Relaxed surfaces of GeBe2Te4 (I-42m)

Miller indices refer to the conventional cell with roughly a = 5.7 Å, c = 11.3 Å. A slab's termination, or an adsorbate's site, needn't be the most stable one. Unless it was free, the lattice is the bulk crystal's, which may come from another functional.

A (001) slab (12 Be, 6 Ge and 24 Te atoms), relaxed in r2SCAN+rVV10:
42
Lattice="5.7286 0 0 0 11.4572 0 0 0 31.25" pbc="T T F"
Ge 0.873 0.823 7.676
Te 4.179 1.475 8.49
Te 0.954 4.718 8.53
Te 4.634 6.738 8.544
Te 1.5 9.849 8.469
Be 5.577 2.971 9.919
Be 2.803 5.714 9.941
Be 0.008 8.507 9.917
Be 2.871 11.371 9.882
Te 1.267 1.357 11.213
Te 4.42 10.088 11.277
Te 4.243 4.368 11.385
Te 1.374 7.087 11.364
Ge 2.761 2.804 12.799
Ge 2.889 8.616 12.782
Te 4.364 1.308 14.219
Te 1.252 4.376 14.228
Te 4.377 7.059 14.239
Te 1.335 10.141 14.213
Be 5.669 2.854 15.622
Be 2.805 5.721 15.591
Be 5.724 8.597 15.593
Be 2.86 11.436 15.621
Te 1.512 1.516 16.974
Te 4.117 4.2 16.985
Te 1.5 7.268 16.995
Te 4.2 9.892 17
Ge 5.626 5.772 18.415
Ge 0.025 11.417 18.432
Te 4.239 1.489 19.849
Te 1.379 4.207 19.828
Te 1.555 9.945 19.936
Te 4.132 7.218 20
Be 2.872 0.069 21.296
Be 5.667 2.861 21.272
Be 2.713 5.604 21.295
Be 0.007 8.662 21.331
Te 1.77 1.837 22.669
Te 3.819 3.857 22.683
Te 1.314 7.1 22.724
Te 4.365 10.184 22.744
Ge 3.737 7.752 23.537
